Relaxed structures from a DFT study of Si on As's site at the As core of the Frank partial of vacancy type in GaAs (F-43m)

They can include metastable forms and reference structures, such as a clean host or a free molecule. Learned potentials proposed many of the starting structures, and made any amorphous part.

The defect in the dipole's cell (As307Ga308Si, charge -1), relaxed in r2SCAN:
616
Lattice="21.3215 -21.2769 -1.8854 20.0624 21.2769 1.9412 0 0 16.0337" pbc="T T T"
As 23.966 -11.873 0.049
Ga 26.286 -11.04 0.028
As 26.29 -8.583 0.032
Ga 28.538 -7.617 0.007
As 33.068 -7.458 0.03
Ga 7.862 -6.644 0.044
As 28.514 -5.209 0.022
Ga 24.01 -4.543 0.041
As 7.912 -4.173 0.033
Ga 30.559 -3.885 0.035
As 35.283 -3.738 0.049
Ga 10.274 -3.62 -0.031
Ga 3.353 -2.964 0.035
As 24.105 -2.109 0.039
Ga 29.547 -1.701 0.034
Ga 26.369 -1.227 0.021
As 3.495 -0.474 0.043
As 37.712 -0.356 0.049
As 19.104 -18.341 0.091
Ga 21.492 -17.579 0.094
As 21.58 -15.115 0.072
Ga 23.937 -14.337 0.059
Ga 16.944 -14.1 0.077
As 17 -11.635 0.07
Ga 19.344 -10.947 0.065
Ga 12.428 -10.403 0.077
As 19.379 -8.497 0.062
As 12.448 -7.949 0.088
Ga 21.7 -7.752 0.052
Ga 14.813 -7.389 0.058
Ga 35.275 -6.266 0.051
As 21.709 -5.307 0.053
As 14.847 -4.957 0.061
Ga 17.191 -4.326 0.066
Ga 37.645 -2.855 0.057
As 17.247 -1.907 0.089
Ga 19.561 -1.17 0.068
Ga 12.699 -0.595 0.095
Ga 14.956 2.119 0.216
As 12.601 1.738 0.871
Ga 9.47 7.567 1.785
As 7.357 6.185 1.937
As 14.094 7.656 1.923
As 9.532 10.026 1.875
Ga 11.686 11.331 1.911
Ga 27.457 -14.289 2.034
As 27.471 -11.787 2.039
Ga 29.686 -10.625 2.014
As 29.76 -8.162 2.03
Ga 25.15 -7.766 2.039
Ga 31.895 -6.788 2.04
As 25.153 -5.315 2.041
Ga 27.413 -4.388 2.026
As 31.892 -4.277 2.04
As 4.499 -3.841 2.039
Ga 6.885 -3.173 2.037
Ga 34.062 -2.939 2.048
As 27.731 -1.957 2.03
Ga 22.997 -1.247 2.047
As 7.169 -0.654 2.024
As 34.07 -0.307 2.041
Ga 4.808 0.316 2.023
Ga 31.879 0.991 2.03
As 22.991 1.179 2.044
Ga 25.3 1.952 2.031
As 4.966 2.82 2.01
As 32.157 3.475 2.021
Ga 7.372 3.608 2.017
Ga 34.542 4.031 2.024
As 25.303 4.357 2.021
As 18.539 4.526 2.043
Ga 27.648 4.927 2.019
Ga 20.828 5.308 2.026
As 34.651 6.518 2.013
As 27.725 7.359 2.005
As 20.847 7.745 1.994
Ga 30.102 7.864 2.007
Ga 23.163 8.484 1.997
Ga 16.341 8.586 1.963
As 30.124 10.32 1.999
As 23.187 10.924 1.985
As 16.311 11.027 1.951
Ga 25.527 11.604 1.989
Ga 18.62 11.867 1.969
As 25.561 14.052 1.98
As 18.639 14.323 1.957
Ga 20.986 15.097 1.971
As 21.043 17.561 1.961
As 22.678 -18.406 2.102
Ga 17.938 -17.49 2.094
As 25.115 -15.146 2.066
As 18.061 -15.01 2.081
Ga 20.422 -14.276 2.077
As 20.477 -11.812 2.068
As 13.545 -11.335 2.071
Ga 22.813 -11.043 2.056
Ga 15.896 -10.714 2.074
As 22.84 -8.585 2.053
As 15.922 -8.264 2.074
As 8.962 -7.568 2.053
Ga 18.268 -7.62 2.067
Ga 11.307 -6.965 2.062
As 18.295 -5.184 2.071
As 11.323 -4.48 2.07
Ga 20.608 -4.451 2.06
Ga 13.73 -4.113 2.066
As 20.69 -2.015 2.061
As 13.706 -1.718 2.075
Ga 16.083 -1.073 2.081
Ga 38.954 0.454 2.051
As 16.258 1.318 2.092
Ga 18.524 2.097 2.062
Ga 13.995 5.263 2.127
As 11.571 4.745 2.535
As 12.745 1.499 3.387
As 10.848 6.882 3.66
Ga 12.897 8.278 3.905
As 12.891 10.711 3.922
As 15.147 14.248 3.941
As 17.507 17.595 3.948
As 19.969 20.88 3.946
Ga 26.274 -11.04 4.044
As 26.282 -8.58 4.046
As 12.447 -7.936 4.045
Ga 28.515 -7.584 4.027
As 33.075 -7.471 4.042
As 28.501 -5.186 4.038
Ga 24.014 -4.544 4.049
Ga 30.558 -3.881 4.041
As 35.286 -3.739 4.049
Ga 3.345 -2.967 4.041
Ga 29.546 -1.699 4.018
Ga 26.371 -1.231 4.044
As 3.501 -0.477 4.001
Ga 1.163 0.395 3.996
As 30.537 0.498 4.039
Ga 35.365 0.513 4.037
As 26.401 1.149 4.045
Ga 21.862 2.021 4.049
Ga 15.041 2.114 4.028
As 8.552 2.617 4.044
As 35.618 3.047 4.032
Ga 3.747 3.652 3.996
As 28.737 4.117 4.043
As 21.916 4.453 4.037
Ga 31.124 4.479 4.038
Ga 24.224 5.192 4.041
Ga 17.433 5.351 4.046
As 31.21 6.937 4.018
Ga 33.573 7.482 4.02
As 24.273 7.618 3.999
As 17.441 7.782 3.988
Ga 26.61 8.279 3.987
Ga 19.739 8.594 4.001
As 26.639 10.71 3.989
As 19.753 11.04 3.981
Ga 29.011 11.25 3.999
Ga 15.134 11.771 3.954
Ga 22.085 11.805 3.994
As 22.109 14.26 3.979
Ga 24.466 14.956 3.993
Ga 17.47 15.122 3.965
Ga 19.879 18.4 3.965
As 19.107 -18.343 4.102
Ga 21.494 -17.583 4.106
As 21.579 -15.118 4.085
Ga 23.935 -14.341 4.074
Ga 16.942 -14.105 4.082
As 23.959 -11.875 4.063
As 16.999 -11.639 4.075
Ga 19.345 -10.948 4.072
Ga 12.432 -10.39 4.06
As 19.379 -8.498 4.069
Ga 21.702 -7.754 4.059
Ga 14.81 -7.369 4.084
Ga 7.85 -6.641 4.055
Ga 35.28 -6.269 4.058
As 21.712 -5.309 4.061
As 14.837 -4.932 4.093
Ga 17.187 -4.323 4.076
As 7.897 -4.165 4.065
Ga 37.649 -2.857 4.066
As 24.106 -2.111 4.053
As 17.246 -1.904 4.066
Ga 19.559 -1.164 4.056
Ga 12.704 -0.786 4.135
As 37.713 -0.356 4.054
Ga 8.243 0.114 4.147
As 19.563 1.265 4.091
As 15.172 4.506 4.087
Ga 10.261 -3.643 4.176
Ga 11.026 3.093 4.251
As 10.349 -1.222 4.816
Ga 28.616 1.827 4.8
Ga 9.556 7.326 5.786
As 9.597 9.875 5.831
As 7.345 6.148 5.9
As 13.993 7.524 5.938
Ga 11.686 11.309 5.925
Ga 27.491 -14.311 6.047
As 27.487 -11.804 6.036
Ga 29.716 -10.669 5.957
As 29.774 -8.191 6.004
Ga 31.893 -6.786 6.038
Ga 27.412 -4.379 6.046
As 31.892 -4.272 6.046
As 4.477 -3.859 6.041
As 27.749 -1.951 6.045
As 34.13 -0.338 6.049
Ga 4.663 0.337 6.03
Ga 31.938 0.871 6.039
Ga 25.225 1.914 6.039
As 4.95 2.822 5.999
As 32.154 3.412 6.03
Ga 7.372 3.6 6.018
Ga 34.527 4.021 6.034
As 25.343 4.341 6.028
Ga 27.672 5.064 6.025
Ga 20.81 5.297 6.041
As 34.648 6.51 6.026
As 27.708 7.46 6.013
As 20.859 7.736 6
Ga 30.103 7.886 6.015
Ga 16.25 8.518 5.982
Ga 23.172 8.488 5.999
As 30.129 10.338 6.008
As 23.181 10.916 6.002
As 16.287 10.98 5.962
Ga 25.517 11.595 5.994
Ga 18.599 11.853 5.988
As 25.564 14.046 6.002
As 18.639 14.313 5.957
Ga 21.012 15.067 6.04
As 21.039 17.547 5.955
As 22.69 -18.405 6.114
Ga 17.935 -17.489 6.101
As 25.134 -15.147 6.075
As 18.058 -15.008 6.089
Ga 20.418 -14.275 6.086
As 20.475 -11.811 6.077
As 13.534 -11.314 6.077
Ga 22.809 -11.041 6.067
Ga 15.894 -10.728 6.079
As 22.839 -8.582 6.064
As 15.923 -8.283 6.076
Ga 25.148 -7.761 6.051
As 8.97 -7.572 6.061
Ga 18.266 -7.625 6.074
Ga 11.352 -7.093 6.077
As 25.153 -5.311 6.054
As 18.29 -5.191 6.077
As 11.407 -4.664 6.083
Ga 20.603 -4.458 6.065
Ga 13.741 -4.011 6.1
Ga 6.824 -3.165 6.064
Ga 34.077 -2.955 6.054
As 20.662 -2.024 6.067
As 13.855 -1.566 6.142
Ga 22.974 -1.258 6.055
Ga 16.203 -1.032 6.087
As 6.925 -0.631 6.084
Ga 38.965 0.45 6.059
As 22.946 1.169 6.051
As 16.057 1.37 6.134
Ga 18.389 2.112 6.079
As 18.509 4.536 6.07
Ga 13.897 5.077 6.073
As 12.107 3.434 6.384
As 10.379 -1.187 7.342
Ga 28.616 1.829 7.273
As 10.703 6.862 7.842
Ga 12.83 8.201 7.936
As 12.875 10.661 7.935
Ga 26.286 -11.04 8.045
As 26.291 -8.582 8.049
Ga 28.539 -7.617 8.024
As 33.07 -7.458 8.048
As 28.514 -5.208 8.038
As 7.912 -4.172 8.046
Ga 10.271 -3.619 7.985
Ga 3.345 -2.964 8.034
Ga 26.368 -1.225 8.038
Ga 8.33 0.21 7.963
Ga 1.161 0.396 8.034
As 30.535 0.499 8.038
As 26.402 1.155 8.034
As 8.584 2.825 8.046
As 35.618 3.044 8.038
Ga 3.767 3.653 8.004
As 28.736 4.123 8.012
As 21.923 4.452 8.04
Ga 31.124 4.482 8.018
Ga 24.227 5.196 8.015
As 31.209 6.94 8.018
Ga 33.568 7.496 8.024
As 24.268 7.622 8.013
As 17.445 7.775 7.981
Ga 26.605 8.281 8.033
Ga 19.737 8.59 7.992
As 26.63 10.712 8.012
As 19.763 11.024 7.98
Ga 29 11.25 8.01
Ga 15.114 11.756 7.956
Ga 22.076 11.87 7.99
As 15.146 14.242 7.951
Si 22.111 14.245 7.981
Ga 24.382 14.935 7.987
Ga 17.478 15.115 7.963
As 17.514 17.593 7.955
Ga 19.896 18.393 7.965
As 19.996 20.878 7.956
As 19.104 -18.341 8.107
Ga 21.492 -17.579 8.11
As 21.581 -15.115 8.089
Ga 23.938 -14.337 8.076
Ga 16.944 -14.1 8.093
As 23.967 -11.873 8.066
As 16.999 -11.634 8.087
Ga 19.344 -10.946 8.081
Ga 12.425 -10.402 8.094
As 19.378 -8.496 8.079
As 12.445 -7.948 8.106
Ga 21.7 -7.752 8.069
Ga 14.811 -7.389 8.076
Ga 7.857 -6.645 8.064
Ga 35.278 -6.267 8.066
As 21.709 -5.307 8.069
As 14.846 -4.957 8.078
Ga 24.01 -4.542 8.057
Ga 17.19 -4.326 8.083
Ga 30.56 -3.884 8.051
As 35.286 -3.738 8.066
Ga 37.65 -2.858 8.069
As 24.104 -2.109 8.056
As 17.246 -1.907 8.105
Ga 29.547 -1.701 8.051
Ga 19.56 -1.17 8.085
Ga 12.698 -0.596 8.111
As 3.496 -0.473 8.059
As 37.714 -0.357 8.065
Ga 35.365 0.511 8.061
As 19.569 1.26 8.053
Ga 21.866 2.019 8.056
As 15.11 4.519 8.117
Ga 17.385 5.349 8.079
Ga 14.954 2.117 8.233
Ga 10.726 4.356 8.159
As 12.6 1.736 8.889
Ga 9.47 7.567 9.803
As 14.093 7.654 9.94
As 9.532 10.025 9.892
Ga 11.686 11.331 9.928
Ga 21.017 15.077 9.915
Ga 29.686 -10.625 10.031
As 29.761 -8.162 10.047
Ga 27.413 -4.388 10.042
As 4.499 -3.84 10.043
Ga 6.885 -3.172 10.047
As 27.731 -1.957 10.046
As 7.17 -0.654 10.038
Ga 4.808 0.316 10.035
Ga 31.879 0.991 10.046
Ga 25.299 1.955 10.049
As 4.966 2.82 10.027
As 32.157 3.475 10.037
Ga 7.372 3.607 10.034
Ga 34.542 4.031 10.04
As 25.302 4.36 10.039
Ga 27.646 4.93 10.036
Ga 20.826 5.309 10.043
As 7.357 6.185 9.955
As 34.65 6.519 10.029
As 27.722 7.362 10.02
As 20.847 7.744 10.007
Ga 30.1 7.866 10.024
Ga 23.163 8.487 10.017
Ga 16.339 8.587 9.977
As 30.121 10.323 10.015
As 23.18 10.918 9.987
As 16.312 11.027 9.966
Ga 25.512 11.615 10.007
Ga 18.621 11.875 9.967
As 25.564 14.06 9.982
As 18.648 14.329 9.978
As 21.04 17.554 9.984
As 22.679 -18.405 10.119
Ga 17.937 -17.49 10.11
As 25.116 -15.146 10.084
As 18.061 -15.01 10.097
Ga 20.422 -14.276 10.094
Ga 27.457 -14.289 10.051
As 20.477 -11.812 10.084
As 27.471 -11.788 10.056
As 13.545 -11.335 10.087
Ga 22.813 -11.043 10.073
Ga 15.896 -10.714 10.09
As 22.84 -8.585 10.07
As 15.922 -8.264 10.091
Ga 25.15 -7.766 10.056
As 8.962 -7.568 10.073
Ga 18.268 -7.62 10.084
Ga 11.307 -6.965 10.082
Ga 31.895 -6.788 10.056
As 25.153 -5.315 10.058
As 18.294 -5.183 10.088
As 11.322 -4.481 10.086
Ga 20.608 -4.451 10.076
As 31.892 -4.277 10.056
Ga 13.729 -4.114 10.084
Ga 34.062 -2.939 10.063
As 20.69 -2.015 10.078
As 13.706 -1.718 10.092
Ga 22.997 -1.247 10.064
Ga 16.082 -1.074 10.098
As 34.069 -0.307 10.057
Ga 38.954 0.454 10.068
As 22.991 1.18 10.061
As 16.257 1.317 10.109
Ga 18.523 2.096 10.079
As 18.538 4.524 10.06
Ga 13.994 5.261 10.143
As 11.569 4.744 10.552
As 12.745 1.498 11.404
As 10.848 6.882 11.678
Ga 12.897 8.278 11.921
As 12.891 10.71 11.94
Ga 28.514 -7.584 12.044
Ga 3.353 -2.967 12.04
Ga 29.546 -1.699 12.034
As 3.5 -0.478 12.017
Ga 1.162 0.397 12.013
Ga 15.041 2.113 12.044
As 35.617 3.048 12.048
Ga 3.747 3.652 12.013
As 31.21 6.937 12.033
Ga 33.573 7.482 12.036
As 24.273 7.618 12.019
As 17.442 7.782 12.002
Ga 26.61 8.279 12.005
Ga 19.739 8.594 12.011
As 26.639 10.711 12
As 19.754 11.04 11.986
Ga 29.011 11.25 12.017
Ga 15.134 11.771 11.966
Ga 22.085 11.806 11.989
As 15.146 14.248 11.962
As 22.109 14.261 11.982
Ga 24.466 14.956 11.99
Ga 17.47 15.122 11.965
As 17.506 17.596 11.966
Ga 19.878 18.401 11.968
As 19.969 20.88 11.967
As 19.107 -18.343 12.118
Ga 21.493 -17.582 12.123
As 21.578 -15.117 12.101
Ga 23.934 -14.341 12.091
Ga 16.943 -14.105 12.099
As 23.959 -11.875 12.079
As 17 -11.639 12.091
Ga 26.273 -11.04 12.061
Ga 19.345 -10.948 12.089
Ga 12.434 -10.391 12.077
As 26.281 -8.58 12.063
As 19.38 -8.498 12.086
As 12.45 -7.937 12.063
Ga 21.702 -7.754 12.076
As 33.073 -7.471 12.06
Ga 14.812 -7.369 12.102
Ga 7.854 -6.641 12.075
Ga 35.276 -6.268 12.074
As 21.712 -5.309 12.077
As 28.501 -5.186 12.054
As 14.838 -4.932 12.111
Ga 24.014 -4.544 12.065
Ga 17.187 -4.323 12.093
As 7.897 -4.166 12.078
Ga 30.557 -3.881 12.058
As 35.283 -3.738 12.066
Ga 37.644 -2.854 12.077
As 24.106 -2.111 12.07
As 17.246 -1.904 12.083
Ga 19.56 -1.164 12.073
Ga 26.371 -1.231 12.061
As 37.711 -0.355 12.07
As 30.537 0.499 12.055
Ga 35.363 0.514 12.053
As 26.401 1.149 12.062
As 19.563 1.265 12.108
Ga 21.862 2.021 12.066
As 8.552 2.613 12.062
As 28.737 4.117 12.059
As 15.171 4.506 12.104
As 21.916 4.453 12.053
Ga 31.124 4.48 12.054
Ga 24.224 5.192 12.061
Ga 17.433 5.351 12.061
Ga 10.263 -3.644 12.192
Ga 12.704 -0.788 12.152
Ga 8.242 0.109 12.163
Ga 11.025 3.092 12.268
As 10.349 -1.224 12.833
Ga 28.616 1.827 12.816
Ga 9.557 7.325 13.803
As 9.597 9.874 13.849
As 7.345 6.146 13.917
Ga 11.686 11.308 13.942
Ga 29.714 -10.669 13.973
As 29.771 -8.192 14.02
Ga 4.662 0.335 14.047
As 4.95 2.82 14.016
As 32.154 3.412 14.046
Ga 7.373 3.598 14.035
As 25.344 4.339 14.046
Ga 27.673 5.061 14.042
As 34.648 6.51 14.042
As 13.995 7.525 13.955
As 27.711 7.457 14.029
As 20.859 7.737 14.014
Ga 30.105 7.884 14.032
Ga 16.253 8.518 13.996
Ga 23.172 8.485 14.019
As 30.132 10.336 14.024
As 23.188 10.923 14.003
As 16.286 10.981 13.977
Ga 25.532 11.585 14.012
Ga 18.599 11.845 13.986
As 25.56 14.038 14.004
As 18.629 14.307 13.979
Ga 20.979 15.089 13.984
As 21.042 17.556 13.978
As 22.69 -18.404 14.131
Ga 17.935 -17.489 14.119
As 25.134 -15.147 14.092
As 18.058 -15.008 14.106
Ga 20.417 -14.275 14.103
Ga 27.491 -14.311 14.064
As 20.475 -11.811 14.094
As 27.486 -11.804 14.052
As 13.536 -11.315 14.094
Ga 22.809 -11.041 14.084
Ga 15.896 -10.728 14.096
As 22.839 -8.582 14.081
As 15.925 -8.283 14.093
Ga 25.148 -7.761 14.068
As 8.973 -7.575 14.078
Ga 18.267 -7.625 14.091
Ga 11.355 -7.093 14.094
Ga 31.89 -6.786 14.054
As 25.153 -5.311 14.07
As 18.291 -5.191 14.093
As 11.408 -4.665 14.1
Ga 20.604 -4.458 14.082
Ga 27.412 -4.379 14.063
As 31.891 -4.272 14.062
Ga 13.742 -4.011 14.117
As 4.466 -3.853 14.058
Ga 6.831 -3.174 14.081
Ga 34.075 -2.953 14.071
As 20.662 -2.024 14.084
As 27.749 -1.952 14.062
Ga 22.974 -1.258 14.072
Ga 16.203 -1.031 14.105
As 6.921 -0.64 14.1
As 34.129 -0.337 14.065
Ga 38.962 0.451 14.076
Ga 31.937 0.871 14.056
As 22.946 1.168 14.068
Ga 25.226 1.912 14.057
Ga 18.39 2.113 14.096
Ga 34.527 4.021 14.051
As 18.51 4.538 14.086
Ga 13.898 5.077 14.09
Ga 20.811 5.297 14.058
As 13.855 -1.566 14.159
As 16.058 1.371 14.151
As 12.108 3.434 14.401
Ga 28.616 1.828 15.289
As 10.379 -1.188 15.359
As 10.704 6.861 15.859
Ga 8.328 0.204 15.982
Ga 3.767 3.652 16.022
As 28.737 4.122 16.029
Ga 31.125 4.48 16.035
Ga 24.229 5.193 16.032
As 31.211 6.938 16.035
Ga 33.57 7.495 16.041
As 24.271 7.621 16.03
As 17.45 7.782 15.998
Ga 12.831 8.201 15.952
Ga 26.61 8.274 16.05
Ga 19.746 8.588 16.009
As 12.876 10.662 15.951
As 26.638 10.705 16.029
As 19.751 11.034 15.997
Ga 29.009 11.247 16.027
Ga 15.115 11.756 15.974
Ga 22.079 11.793 16.007
As 15.143 14.243 15.968
As 22.11 14.247 15.997
Ga 24.46 14.952 16.004
Ga 17.469 15.123 15.981
As 17.507 17.598 15.972
Ga 19.885 18.397 15.982
As 19.995 20.879 15.973
Ga 1.16 0.398 16.052
As 30.536 0.498 16.055
Ga 35.364 0.512 16.078
As 26.403 1.152 16.051
As 19.569 1.26 16.07
Ga 21.867 2.019 16.073
As 8.584 2.821 16.062
As 35.617 3.045 16.055
As 15.113 4.522 16.134
As 21.924 4.452 16.057
Ga 17.389 5.353 16.096
Ga 10.727 4.354 16.177
